Relaxed structures from a DFT study of these cases:
- a single Cu adatom on TiN(111), with a full layer of O in the places of the next N
- a 2-atom Cu cluster on TiN(111), with a full layer of O in the places of the next N
- a 3-atom Cu cluster on TiN(111), with a full layer of O in the places of the next N
- a 4-atom Cu cluster on TiN(111), with a full layer of O in the places of the next N
- a 5-atom Cu cluster on TiN(111), with a full layer of O in the places of the next N
- a 6-atom Cu cluster on TiN(111), with a full layer of O in the places of the next N

They can include metastable forms and reference structures, such as a clean host or a free molecule. Learned potentials proposed many of the starting structures, and made any amorphous part.

A slab (Cu5N36O24Ti48), relaxed in PBEsol with the first 48 atoms held:
113
Lattice="10.3475 0 0 -5.1737 8.9612 0 0 0 27.7" pbc="T T F"
O 1.725 0 2
O 6.898 0 2
O -0.862 1.494 2
O 4.311 1.494 2
O 1.725 2.987 2
O 6.898 2.987 2
O -0.862 4.481 2
O 4.311 4.481 2
O -3.449 5.974 2
O 1.725 5.974 2
O -0.862 7.468 2
O 4.311 7.468 2
Ti 3.449 0 2.95
Ti 8.623 0 2.95
Ti 0.862 1.494 2.95
Ti 6.036 1.494 2.95
Ti -1.725 2.987 2.95
Ti 3.449 2.987 2.95
Ti 0.862 4.481 2.95
Ti 6.036 4.481 2.95
Ti -1.725 5.974 2.95
Ti 3.449 5.974 2.95
Ti -4.312 7.468 2.95
Ti 0.862 7.468 2.95
N 0 0 4.17
N 5.174 0 4.17
N 2.587 1.494 4.17
N 7.761 1.494 4.17
N 0 2.987 4.17
N 5.174 2.987 4.17
N -2.587 4.481 4.17
N 2.587 4.481 4.17
N 0 5.974 4.17
N 5.174 5.974 4.17
N -2.587 7.468 4.17
N 2.587 7.468 4.17
Ti 1.725 0 5.389
Ti 6.898 0 5.389
Ti -0.862 1.494 5.389
Ti 4.311 1.494 5.389
Ti 1.725 2.987 5.389
Ti 6.898 2.987 5.389
Ti -0.862 4.481 5.389
Ti 4.311 4.481 5.389
Ti -3.449 5.974 5.389
Ti 1.725 5.974 5.389
Ti -0.862 7.468 5.389
Ti 4.311 7.468 5.389
N 8.621 0.003 6.595
N 0.866 1.497 6.597
N 6.036 1.491 6.596
N -1.722 2.986 6.596
N 3.454 2.988 6.596
N 0.864 4.481 6.596
N 6.038 4.478 6.596
N -1.728 5.971 6.596
N 3.446 5.975 6.596
N -4.31 7.471 6.596
N 0.858 7.466 6.597
N -1.725 8.96 6.596
Ti -0.001 0.006 7.793
Ti 5.169 0 7.803
Ti 2.595 1.494 7.804
Ti 7.757 1.499 7.81
Ti 0.003 2.991 7.803
Ti 5.182 2.982 7.811
Ti 2.589 4.477 7.805
Ti 7.761 4.471 7.81
Ti -0.005 5.967 7.804
Ti 5.173 5.974 7.787
Ti -2.585 7.464 7.805
Ti 2.582 7.471 7.792
N -0.856 1.49 9.021
N 4.31 1.491 9.035
N 1.721 2.988 9.027
N 6.895 2.993 9.023
N -0.859 4.481 9.035
N 4.302 4.488 9.022
N -3.45 5.986 9.022
N 1.727 5.968 9.026
N -0.861 7.471 9.027
N 4.314 7.464 9.023
N -3.445 8.956 9.026
N 1.725 8.954 9.021
Ti 0.88 1.485 10.229
Ti 6.05 1.499 10.191
Ti 3.425 2.984 10.237
Ti 8.612 2.978 10.19
Ti 6.019 4.512 10.186
Ti -1.709 5.994 10.238
Ti 0.863 7.449 10.228
Ti 3.451 8.96 10.248
Ti 3.449 0.002 10.254
Ti 0.862 4.483 10.255
Ti 3.445 5.974 10.272
Ti -4.307 7.473 10.271
O 10.342 -0.001 11.197
O 2.594 1.491 11.203
O 7.779 1.461 11.182
O 2.59 4.487 11.199
O -0.001 5.967 11.203
O 5.165 5.989 11.193
O -2.593 7.468 11.199
O 2.59 7.472 11.197
O 0.03 2.959 11.291
O 5.146 3.035 11.261
O -2.614 4.529 11.261
O 0.01 8.922 11.291
Cu 5.886 0.392 13.025
Cu -0.697 2.567 13.025
Cu 5.683 2.669 13.037
Cu 7.781 3.881 13.037
Cu 7.609 1.755 14.01

A slab (Cu5N36O24Ti48), relaxed in RPBE with the first 48 atoms held:
113
Lattice="10.3475 0 0 -5.1737 8.9612 0 0 0 27.7" pbc="T T F"
O 1.725 0 2
O 6.898 0 2
O -0.862 1.494 2
O 4.311 1.494 2
O 1.725 2.987 2
O 6.898 2.987 2
O -0.862 4.481 2
O 4.311 4.481 2
O -3.449 5.974 2
O 1.725 5.974 2
O -0.862 7.468 2
O 4.311 7.468 2
Ti 3.449 0 2.95
Ti 8.623 0 2.95
Ti 0.862 1.494 2.95
Ti 6.036 1.494 2.95
Ti -1.725 2.987 2.95
Ti 3.449 2.987 2.95
Ti 0.862 4.481 2.95
Ti 6.036 4.481 2.95
Ti -1.725 5.974 2.95
Ti 3.449 5.974 2.95
Ti -4.312 7.468 2.95
Ti 0.862 7.468 2.95
N 0 0 4.17
N 5.174 0 4.17
N 2.587 1.494 4.17
N 7.761 1.494 4.17
N 0 2.987 4.17
N 5.174 2.987 4.17
N -2.587 4.481 4.17
N 2.587 4.481 4.17
N 0 5.974 4.17
N 5.174 5.974 4.17
N -2.587 7.468 4.17
N 2.587 7.468 4.17
Ti 1.725 0 5.389
Ti 6.898 0 5.389
Ti -0.862 1.494 5.389
Ti 4.311 1.494 5.389
Ti 1.725 2.987 5.389
Ti 6.898 2.987 5.389
Ti -0.862 4.481 5.389
Ti 4.311 4.481 5.389
Ti -3.449 5.974 5.389
Ti 1.725 5.974 5.389
Ti -0.862 7.468 5.389
Ti 4.311 7.468 5.389
N 3.449 0.001 6.642
N 0.859 1.49 6.642
N 6.033 1.497 6.642
N -1.725 2.986 6.642
N 3.446 2.989 6.643
N 0.865 4.479 6.642
N 6.038 4.484 6.643
N -1.718 5.974 6.641
N 3.45 5.974 6.641
N -4.31 7.465 6.643
N 0.865 7.469 6.642
N 3.446 8.96 6.642
Ti 5.175 0.002 7.878
Ti 2.582 1.494 7.876
Ti 7.756 1.493 7.876
Ti 0.001 2.986 7.878
Ti 5.171 2.995 7.876
Ti -2.58 4.486 7.879
Ti 2.588 4.491 7.89
Ti 0.011 5.974 7.875
Ti 5.166 5.974 7.883
Ti -2.58 7.462 7.879
Ti 2.588 7.458 7.89
Ti 5.171 8.954 7.876
N 1.728 0.004 9.135
N 6.899 0.008 9.132
N -0.859 1.498 9.135
N 4.314 1.489 9.135
N 1.725 2.979 9.132
N 6.902 2.983 9.135
N -0.87 4.479 9.133
N 4.315 4.477 9.134
N -3.45 5.974 9.132
N 1.72 5.974 9.135
N -0.87 7.47 9.133
N 4.316 7.471 9.134
Ti 0.852 4.472 10.324
Ti 3.447 5.974 10.318
Ti 0.852 7.477 10.324
Ti 8.633 0.012 10.358
Ti 0.859 1.496 10.409
Ti 6.033 1.492 10.409
Ti 3.459 2.976 10.358
Ti 8.621 2.989 10.413
Ti 6.043 4.465 10.359
Ti -1.737 5.974 10.381
Ti -4.305 7.484 10.359
Ti -1.727 8.96 10.413
O 0.002 0.001 11.369
O 5.17 0.005 11.369
O 2.584 1.489 11.37
O 7.758 1.498 11.37
O -0.004 2.982 11.369
O 5.175 2.986 11.369
O 2.582 4.448 11.444
O -2.582 4.48 11.371
O -0.012 5.974 11.445
O -2.582 7.469 11.371
O 2.582 7.501 11.444
O 5.201 5.974 11.453
Cu 2.577 4.779 13.39
Cu 0.441 5.974 13.397
Cu 4.818 5.974 13.361
Cu 2.577 7.169 13.39
Cu 3.452 5.974 15.29

A slab (Cu5N36O24Ti48), relaxed in PBEsol with the first 48 atoms held:
113
Lattice="10.3475 0 0 -5.1737 8.9612 0 0 0 27.7" pbc="T T F"
O 1.725 0 2
O 6.898 0 2
O -0.862 1.494 2
O 4.311 1.494 2
O 1.725 2.987 2
O 6.898 2.987 2
O -0.862 4.481 2
O 4.311 4.481 2
O -3.449 5.974 2
O 1.725 5.974 2
O -0.862 7.468 2
O 4.311 7.468 2
Ti 3.449 0 2.95
Ti 8.623 0 2.95
Ti 0.862 1.494 2.95
Ti 6.036 1.494 2.95
Ti -1.725 2.987 2.95
Ti 3.449 2.987 2.95
Ti 0.862 4.481 2.95
Ti 6.036 4.481 2.95
Ti -1.725 5.974 2.95
Ti 3.449 5.974 2.95
Ti -4.312 7.468 2.95
Ti 0.862 7.468 2.95
N 0 0 4.17
N 5.174 0 4.17
N 2.587 1.494 4.17
N 7.761 1.494 4.17
N 0 2.987 4.17
N 5.174 2.987 4.17
N -2.587 4.481 4.17
N 2.587 4.481 4.17
N 0 5.974 4.17
N 5.174 5.974 4.17
N -2.587 7.468 4.17
N 2.587 7.468 4.17
Ti 1.725 0 5.389
Ti 6.898 0 5.389
Ti -0.862 1.494 5.389
Ti 4.311 1.494 5.389
Ti 1.725 2.987 5.389
Ti 6.898 2.987 5.389
Ti -0.862 4.481 5.389
Ti 4.311 4.481 5.389
Ti -3.449 5.974 5.389
Ti 1.725 5.974 5.389
Ti -0.862 7.468 5.389
Ti 4.311 7.468 5.389
N 3.449 0.001 6.595
N 0.859 1.49 6.596
N 6.033 1.497 6.596
N 3.446 2.99 6.596
N 8.622 2.986 6.595
N 0.865 4.48 6.597
N 6.038 4.484 6.597
N -1.718 5.974 6.596
N 3.45 5.974 6.596
N -4.31 7.465 6.597
N 0.865 7.469 6.597
N 3.446 8.959 6.596
Ti 5.174 0.002 7.801
Ti 2.581 1.495 7.799
Ti 7.755 1.492 7.799
Ti 0 2.985 7.801
Ti 5.17 2.995 7.798
Ti -2.58 4.486 7.802
Ti 2.588 4.491 7.815
Ti 0.011 5.974 7.803
Ti 5.168 5.974 7.808
Ti -2.58 7.463 7.802
Ti 2.588 7.458 7.815
Ti 5.17 8.953 7.798
N 1.728 0.004 9.026
N 6.898 0.009 9.023
N -0.858 1.5 9.025
N 4.316 1.487 9.025
N 1.724 2.978 9.024
N 6.902 2.983 9.026
N -0.871 4.479 9.025
N 4.316 4.476 9.028
N 1.719 5.974 9.03
N 6.897 5.974 9.025
N -0.871 7.47 9.025
N 4.316 7.472 9.028
Ti 8.639 0.023 10.22
Ti 3.465 2.965 10.22
Ti 0.847 4.464 10.186
Ti 6.045 4.46 10.226
Ti -1.746 5.974 10.243
Ti 3.448 5.974 10.178
Ti -4.302 7.489 10.226
Ti 0.847 7.484 10.186
Ti 0.861 1.497 10.27
Ti 6.035 1.491 10.27
Ti -1.725 2.99 10.273
Ti -1.725 8.958 10.274
O 0.002 0.002 11.201
O 5.169 0.006 11.202
O 2.584 1.488 11.199
O 7.758 1.499 11.199
O -0.004 2.982 11.202
O 5.175 2.986 11.201
O -2.583 4.479 11.203
O -2.583 7.47 11.203
O 2.582 4.436 11.263
O -0.019 5.974 11.275
O 5.208 5.974 11.28
O 2.582 7.513 11.263
Cu 2.597 4.8 13.112
Cu 0.536 5.974 13.096
Cu 4.738 5.974 13.096
Cu 2.597 7.149 13.112
Cu 3.357 5.974 14.962

A slab (Cu6N36O24Ti48), relaxed in r2SCAN+rVV10 with the first 48 atoms held:
114
Lattice="10.3475 0 0 -5.1737 8.9612 0 0 0 27.7" pbc="T T F"
O 1.725 0 2
O 6.898 0 2
O -0.862 1.494 2
O 4.311 1.494 2
O 1.725 2.987 2
O 6.898 2.987 2
O -0.862 4.481 2
O 4.311 4.481 2
O -3.449 5.974 2
O 1.725 5.974 2
O -0.862 7.468 2
O 4.311 7.468 2
Ti 3.449 0 2.95
Ti 8.623 0 2.95
Ti 0.862 1.494 2.95
Ti 6.036 1.494 2.95
Ti -1.725 2.987 2.95
Ti 3.449 2.987 2.95
Ti 0.862 4.481 2.95
Ti 6.036 4.481 2.95
Ti -1.725 5.974 2.95
Ti 3.449 5.974 2.95
Ti -4.312 7.468 2.95
Ti 0.862 7.468 2.95
N 0 0 4.17
N 5.174 0 4.17
N 2.587 1.494 4.17
N 7.761 1.494 4.17
N 0 2.987 4.17
N 5.174 2.987 4.17
N -2.587 4.481 4.17
N 2.587 4.481 4.17
N 0 5.974 4.17
N 5.174 5.974 4.17
N -2.587 7.468 4.17
N 2.587 7.468 4.17
Ti 1.725 0 5.389
Ti 6.898 0 5.389
Ti -0.862 1.494 5.389
Ti 4.311 1.494 5.389
Ti 1.725 2.987 5.389
Ti 6.898 2.987 5.389
Ti -0.862 4.481 5.389
Ti 4.311 4.481 5.389
Ti -3.449 5.974 5.389
Ti 1.725 5.974 5.389
Ti -0.862 7.468 5.389
Ti 4.311 7.468 5.389
N 3.45 0.002 6.612
N 8.624 0 6.613
N 0.863 1.494 6.61
N 6.036 1.495 6.613
N -1.724 2.987 6.613
N 3.449 2.99 6.613
N 0.862 4.482 6.611
N 6.036 4.482 6.61
N -1.724 5.974 6.612
N 3.451 5.976 6.612
N -4.309 7.469 6.613
N 0.863 7.468 6.608
Ti 0.003 0 7.832
Ti 5.176 0 7.837
Ti 2.588 1.499 7.833
Ti 7.762 1.494 7.815
Ti -0.002 2.989 7.833
Ti 5.172 2.991 7.832
Ti -2.586 4.479 7.832
Ti 2.586 4.484 7.817
Ti 0.002 5.977 7.837
Ti 5.178 5.978 7.833
Ti -2.583 7.47 7.817
Ti 2.586 7.47 7.837
N 1.72 0.001 9.065
N 6.905 0.011 9.056
N -0.86 1.499 9.065
N 4.307 1.502 9.053
N 1.727 2.982 9.065
N 6.901 2.993 9.064
N -0.867 4.473 9.054
N 4.315 4.477 9.065
N 1.73 5.966 9.056
N 6.892 5.974 9.065
N -0.872 7.469 9.056
N 4.321 7.468 9.053
Ti 3.451 0.013 10.249
Ti 6.029 1.503 10.247
Ti 0.855 4.476 10.248
Ti -1.724 5.965 10.246
Ti 3.459 5.983 10.247
Ti 0.863 7.469 10.241
Ti 3.461 8.96 10.249
Ti 0.865 1.497 10.338
Ti -1.712 3.007 10.301
Ti 3.459 2.972 10.3
Ti 6.037 4.485 10.346
Ti 6.018 7.472 10.3
O 0.001 0.005 11.249
O 5.178 2.992 11.249
O 5.169 0.008 11.282
O 2.581 1.491 11.251
O 7.763 1.498 11.321
O 0.002 2.981 11.25
O 2.589 4.476 11.321
O 7.753 4.48 11.25
O -0.006 5.965 11.283
O 5.175 5.967 11.25
O -2.592 7.467 11.321
O 2.596 7.468 11.283
Cu 7.401 0.872 13.091
Cu 2.228 5.105 13.089
Cu -1.867 7.468 13.089
Cu 0.175 6.277 13.295
Cu 2.238 7.47 13.296
Cu 0.175 8.66 13.295

A slab (Cu6N36O24Ti48), relaxed in r2SCAN+rVV10 with the first 48 atoms held:
114
Lattice="10.3475 0 0 -5.1737 8.9612 0 0 0 27.7" pbc="T T F"
O 1.725 0 2
O 6.898 0 2
O -0.862 1.494 2
O 4.311 1.494 2
O 1.725 2.987 2
O 6.898 2.987 2
O -0.862 4.481 2
O 4.311 4.481 2
O -3.449 5.974 2
O 1.725 5.974 2
O -0.862 7.468 2
O 4.311 7.468 2
Ti 3.449 0 2.95
Ti 8.623 0 2.95
Ti 0.862 1.494 2.95
Ti 6.036 1.494 2.95
Ti -1.725 2.987 2.95
Ti 3.449 2.987 2.95
Ti 0.862 4.481 2.95
Ti 6.036 4.481 2.95
Ti -1.725 5.974 2.95
Ti 3.449 5.974 2.95
Ti -4.312 7.468 2.95
Ti 0.862 7.468 2.95
N 0 0 4.17
N 5.174 0 4.17
N 2.587 1.494 4.17
N 7.761 1.494 4.17
N 0 2.987 4.17
N 5.174 2.987 4.17
N -2.587 4.481 4.17
N 2.587 4.481 4.17
N 0 5.974 4.17
N 5.174 5.974 4.17
N -2.587 7.468 4.17
N 2.587 7.468 4.17
Ti 1.725 0 5.389
Ti 6.898 0 5.389
Ti -0.862 1.494 5.389
Ti 4.311 1.494 5.389
Ti 1.725 2.987 5.389
Ti 6.898 2.987 5.389
Ti -0.862 4.481 5.389
Ti 4.311 4.481 5.389
Ti -3.449 5.974 5.389
Ti 1.725 5.974 5.389
Ti -0.862 7.468 5.389
Ti 4.311 7.468 5.389
N 3.447 0.006 6.609
N 0.862 1.493 6.608
N 6.034 1.5 6.61
N -1.719 2.989 6.609
N 3.448 2.989 6.613
N 0.864 4.48 6.613
N 6.037 4.477 6.61
N -1.718 5.976 6.61
N 3.444 5.966 6.612
N 0.859 7.467 6.61
N 6.035 7.462 6.604
N 3.445 8.958 6.604
Ti 5.173 0.003 7.816
Ti 2.581 1.502 7.835
Ti 7.762 1.498 7.813
Ti 0.01 2.986 7.835
Ti 5.167 2.992 7.84
Ti -2.584 4.481 7.816
Ti 0.008 5.971 7.84
Ti 5.165 5.967 7.816
Ti -2.584 7.471 7.812
Ti 2.585 7.457 7.816
Ti 5.169 8.953 7.818
Ti 2.582 4.472 7.855
N 1.735 0.001 9.041
N -0.867 1.503 9.041
N 4.308 7.462 9.037
N 6.887 0.003 9.05
N 4.314 1.495 9.071
N 1.729 2.994 9.083
N 6.893 2.982 9.06
N -0.862 4.484 9.071
N 4.314 4.475 9.073
N -3.441 5.966 9.05
N 1.718 5.973 9.073
N -0.865 7.461 9.06
Ti 8.623 0.02 10.228
Ti 0.86 1.49 10.213
Ti 3.452 5.979 10.217
Ti -4.294 7.478 10.228
Ti 6.031 1.498 10.325
Ti 3.445 2.979 10.298
Ti 8.604 2.997 10.27
Ti 0.857 4.474 10.298
Ti 6.039 4.465 10.286
Ti -1.719 5.972 10.325
Ti 0.846 7.463 10.285
Ti -1.707 8.949 10.27
O 5.178 0.004 11.246
O -2.586 4.487 11.246
O 5.149 8.918 11.192
O 2.595 1.448 11.335
O 7.769 1.483 11.25
O -0.044 2.972 11.335
O 5.185 2.989 11.258
O -0.004 5.985 11.259
O 5.242 5.981 11.292
O -2.6 7.47 11.25
O 2.558 7.53 11.292
O 2.586 4.479 11.368
Cu 1.768 0.781 12.976
Cu -0.206 1.925 12.977
Cu 3.102 5.373 12.99
Cu 5.129 6.599 13.155
Cu 3.149 7.741 13.155
Cu 5.077 8.797 14.112

A slab (Cu6N36O24Ti48, net moment 1.1 μB), relaxed in r2SCAN+rVV10 with the first 48 atoms held:
114
Lattice="10.3475 0 0 -5.1737 8.9612 0 0 0 27.7" pbc="T T F"
O 1.725 0 2
O 6.898 0 2
O -0.862 1.494 2
O 4.311 1.494 2
O 1.725 2.987 2
O 6.898 2.987 2
O -0.862 4.481 2
O 4.311 4.481 2
O -3.449 5.974 2
O 1.725 5.974 2
O -0.862 7.468 2
O 4.311 7.468 2
Ti 3.449 0 2.95
Ti 8.623 0 2.95
Ti 0.862 1.494 2.95
Ti 6.036 1.494 2.95
Ti -1.725 2.987 2.95
Ti 3.449 2.987 2.95
Ti 0.862 4.481 2.95
Ti 6.036 4.481 2.95
Ti -1.725 5.974 2.95
Ti 3.449 5.974 2.95
Ti -4.312 7.468 2.95
Ti 0.862 7.468 2.95
N 0 0 4.17
N 5.174 0 4.17
N 2.587 1.494 4.17
N 7.761 1.494 4.17
N 0 2.987 4.17
N 5.174 2.987 4.17
N -2.587 4.481 4.17
N 2.587 4.481 4.17
N 0 5.974 4.17
N 5.174 5.974 4.17
N -2.587 7.468 4.17
N 2.587 7.468 4.17
Ti 1.725 0 5.389
Ti 6.898 0 5.389
Ti -0.862 1.494 5.389
Ti 4.311 1.494 5.389
Ti 1.725 2.987 5.389
Ti 6.898 2.987 5.389
Ti -0.862 4.481 5.389
Ti 4.311 4.481 5.389
Ti -3.449 5.974 5.389
Ti 1.725 5.974 5.389
Ti -0.862 7.468 5.389
Ti 4.311 7.468 5.389
N 3.451 0.002 6.611
N 8.624 -0.001 6.611
N 0.863 1.494 6.61
N 6.035 1.494 6.611
N -1.725 2.987 6.612
N 3.449 2.989 6.612
N 0.861 4.482 6.61
N 6.036 4.481 6.61
N -1.723 5.974 6.611
N 3.45 5.976 6.611
N -4.31 7.468 6.612
N 0.863 7.468 6.607
Ti 2.588 1.497 7.831
Ti 7.761 1.493 7.814
Ti -0.002 2.988 7.83
Ti 5.172 2.989 7.829
Ti -2.586 4.479 7.83
Ti 2.586 4.483 7.815
Ti 0.002 5.978 7.835
Ti 5.177 5.977 7.83
Ti -2.584 7.469 7.815
Ti 2.585 7.469 7.835
Ti -5.172 8.96 7.83
Ti 0.002 8.96 7.835
N 1.719 0.002 9.064
N 6.904 0.01 9.056
N -0.859 1.499 9.064
N 4.308 1.502 9.053
N 1.727 2.982 9.065
N 6.901 2.994 9.064
N -0.866 4.474 9.053
N 4.316 4.476 9.065
N 1.73 5.966 9.056
N 6.892 5.974 9.065
N -0.872 7.469 9.056
N 4.32 7.468 9.053
Ti 3.449 0.013 10.247
Ti 6.029 1.503 10.245
Ti 0.855 4.475 10.246
Ti -1.725 5.965 10.244
Ti 3.46 5.981 10.245
Ti 0.863 7.469 10.241
Ti 3.461 8.96 10.247
Ti 0.865 1.496 10.335
Ti -1.711 3.008 10.298
Ti 3.461 2.971 10.297
Ti 6.037 4.485 10.342
Ti 6.016 7.472 10.297
O 0.002 0.006 11.253
O 5.168 0.01 11.284
O 2.581 1.493 11.253
O 7.764 1.501 11.319
O 0.003 2.982 11.253
O 5.179 2.993 11.253
O 2.591 4.474 11.32
O 7.753 4.481 11.253
O -0.006 5.964 11.285
O 5.177 5.968 11.253
O -2.594 7.468 11.319
O 2.598 7.468 11.284
Cu 7.402 0.874 13.09
Cu 2.229 5.104 13.089
Cu -1.868 7.469 13.089
Cu 0.175 6.278 13.294
Cu 2.238 7.47 13.295
Cu 0.176 8.66 13.294

A slab (Cu6N36O24Ti48), relaxed in r2SCAN+rVV10 with the first 48 atoms held:
114
Lattice="10.3475 0 0 -5.1737 8.9612 0 0 0 27.7" pbc="T T F"
O 1.725 0 2
O 6.898 0 2
O -0.862 1.494 2
O 4.311 1.494 2
O 1.725 2.987 2
O 6.898 2.987 2
O -0.862 4.481 2
O 4.311 4.481 2
O -3.449 5.974 2
O 1.725 5.974 2
O -0.862 7.468 2
O 4.311 7.468 2
Ti 3.449 0 2.95
Ti 8.623 0 2.95
Ti 0.862 1.494 2.95
Ti 6.036 1.494 2.95
Ti -1.725 2.987 2.95
Ti 3.449 2.987 2.95
Ti 0.862 4.481 2.95
Ti 6.036 4.481 2.95
Ti -1.725 5.974 2.95
Ti 3.449 5.974 2.95
Ti -4.312 7.468 2.95
Ti 0.862 7.468 2.95
N 0 0 4.17
N 5.174 0 4.17
N 2.587 1.494 4.17
N 7.761 1.494 4.17
N 0 2.987 4.17
N 5.174 2.987 4.17
N -2.587 4.481 4.17
N 2.587 4.481 4.17
N 0 5.974 4.17
N 5.174 5.974 4.17
N -2.587 7.468 4.17
N 2.587 7.468 4.17
Ti 1.725 0 5.389
Ti 6.898 0 5.389
Ti -0.862 1.494 5.389
Ti 4.311 1.494 5.389
Ti 1.725 2.987 5.389
Ti 6.898 2.987 5.389
Ti -0.862 4.481 5.389
Ti 4.311 4.481 5.389
Ti -3.449 5.974 5.389
Ti 1.725 5.974 5.389
Ti -0.862 7.468 5.389
Ti 4.311 7.468 5.389
N 8.621 0.001 6.61
N 0.861 1.49 6.611
N 6.032 1.501 6.608
N -1.72 2.991 6.611
N 3.446 2.988 6.611
N 0.866 4.479 6.612
N 6.038 4.484 6.611
N -1.72 5.974 6.61
N 3.449 5.976 6.61
N 0.863 7.47 6.61
N 6.036 7.464 6.612
N -1.729 8.96 6.611
Ti 5.173 0.008 7.818
Ti 2.585 1.498 7.83
Ti 7.756 1.499 7.817
Ti 0.01 2.984 7.833
Ti 5.165 3.003 7.829
Ti -2.587 4.484 7.829
Ti 2.597 4.487 7.839
Ti 0.009 5.973 7.824
Ti 5.164 5.97 7.838
Ti -2.587 7.459 7.833
Ti 2.589 7.466 7.834
Ti 5.173 8.953 7.823
N 1.727 8.958 9.048
N 1.726 0.009 9.067
N -0.858 1.502 9.061
N 4.311 1.485 9.056
N 1.716 2.986 9.064
N 6.907 2.984 9.056
N -0.871 4.484 9.067
N 4.315 4.476 9.063
N -3.443 5.981 9.064
N 1.719 5.973 9.061
N -0.871 7.468 9.062
N 4.317 7.472 9.062
Ti 3.431 2.977 10.228
Ti 6.056 4.494 10.229
Ti 3.456 5.966 10.218
Ti 3.449 0.005 10.325
Ti 8.64 0.029 10.257
Ti 0.865 1.492 10.326
Ti 6.054 1.467 10.26
Ti -1.724 2.995 10.328
Ti 0.851 4.487 10.277
Ti -1.719 5.975 10.326
Ti -4.306 7.484 10.279
Ti 0.832 7.47 10.257
O 5.172 0.006 11.243
O 7.758 1.499 11.243
O 2.586 1.488 11.256
O -0.003 2.981 11.252
O 5.191 2.958 11.27
O -2.583 4.478 11.255
O 0.003 5.978 11.253
O -2.582 7.467 11.251
O 2.567 7.503 11.268
O 5.168 8.96 11.252
O 2.565 4.466 11.355
O 5.197 5.986 11.355
Cu 4.984 3.313 13.077
Cu 2.786 7.127 13.07
Cu 2.882 4.643 13.256
Cu 4.887 5.799 13.256
Cu 4.471 4.204 15.076
Cu 3.3 6.235 15.069

A slab (Cu6N36O24Ti48), relaxed in RPBE with the first 48 atoms held:
114
Lattice="10.3475 0 0 -5.1737 8.9612 0 0 0 27.7" pbc="T T F"
O 1.725 0 2
O 6.898 0 2
O -0.862 1.494 2
O 4.311 1.494 2
O 1.725 2.987 2
O 6.898 2.987 2
O -0.862 4.481 2
O 4.311 4.481 2
O -3.449 5.974 2
O 1.725 5.974 2
O -0.862 7.468 2
O 4.311 7.468 2
Ti 3.449 0 2.95
Ti 8.623 0 2.95
Ti 0.862 1.494 2.95
Ti 6.036 1.494 2.95
Ti -1.725 2.987 2.95
Ti 3.449 2.987 2.95
Ti 0.862 4.481 2.95
Ti 6.036 4.481 2.95
Ti -1.725 5.974 2.95
Ti 3.449 5.974 2.95
Ti -4.312 7.468 2.95
Ti 0.862 7.468 2.95
N 0 0 4.17
N 5.174 0 4.17
N 2.587 1.494 4.17
N 7.761 1.494 4.17
N 0 2.987 4.17
N 5.174 2.987 4.17
N -2.587 4.481 4.17
N 2.587 4.481 4.17
N 0 5.974 4.17
N 5.174 5.974 4.17
N -2.587 7.468 4.17
N 2.587 7.468 4.17
Ti 1.725 0 5.389
Ti 6.898 0 5.389
Ti -0.862 1.494 5.389
Ti 4.311 1.494 5.389
Ti 1.725 2.987 5.389
Ti 6.898 2.987 5.389
Ti -0.862 4.481 5.389
Ti 4.311 4.481 5.389
Ti -3.449 5.974 5.389
Ti 1.725 5.974 5.389
Ti -0.862 7.468 5.389
Ti 4.311 7.468 5.389
N 3.447 0.006 6.642
N 0.862 1.494 6.641
N 6.035 1.5 6.643
N -1.718 2.989 6.642
N 3.448 2.99 6.646
N 0.865 4.481 6.646
N 6.037 4.479 6.643
N -1.718 5.976 6.643
N 3.445 5.967 6.644
N 0.86 7.468 6.643
N 6.035 7.463 6.638
N 3.446 8.958 6.638
Ti 5.174 0.004 7.872
Ti 2.582 1.504 7.89
Ti 7.763 1.498 7.869
Ti 0.012 2.988 7.89
Ti 5.167 2.993 7.895
Ti -2.584 4.483 7.872
Ti 2.583 4.474 7.91
Ti 0.008 5.971 7.895
Ti 5.166 5.969 7.873
Ti -2.584 7.472 7.869
Ti 2.586 7.458 7.873
Ti 5.17 8.955 7.875
N 1.734 0.001 9.116
N 6.889 0.003 9.126
N -0.866 1.502 9.116
N 4.314 1.497 9.144
N 6.894 2.985 9.133
N -0.861 4.484 9.144
N 4.314 4.477 9.148
N -3.442 5.968 9.126
N 1.72 5.974 9.148
N -0.862 7.463 9.133
N 4.309 7.464 9.116
N 1.728 2.993 9.157
Ti 8.625 0.018 10.329
Ti 0.86 1.49 10.312
Ti 3.453 5.981 10.321
Ti -4.298 7.478 10.329
Ti 6.029 1.499 10.415
Ti 3.446 2.983 10.387
Ti 8.608 2.994 10.361
Ti 0.861 4.476 10.387
Ti 6.037 4.47 10.378
Ti -1.717 5.971 10.415
Ti 0.853 7.464 10.379
Ti -1.711 8.952 10.361
O 5.156 8.931 11.322
O 5.177 0.006 11.37
O 7.764 1.487 11.369
O 5.185 2.989 11.383
O -2.584 4.486 11.37
O -0.004 5.985 11.383
O 5.231 5.985 11.432
O -2.594 7.468 11.369
O 2.568 7.523 11.432
O 2.59 1.449 11.471
O -0.041 2.967 11.471
O 2.589 4.485 11.5
Cu 1.846 0.865 13.257
Cu -0.176 2.032 13.258
Cu 3.05 5.281 13.255
Cu 5.127 6.54 13.417
Cu 3.099 7.709 13.418
Cu 5.096 8.829 14.403
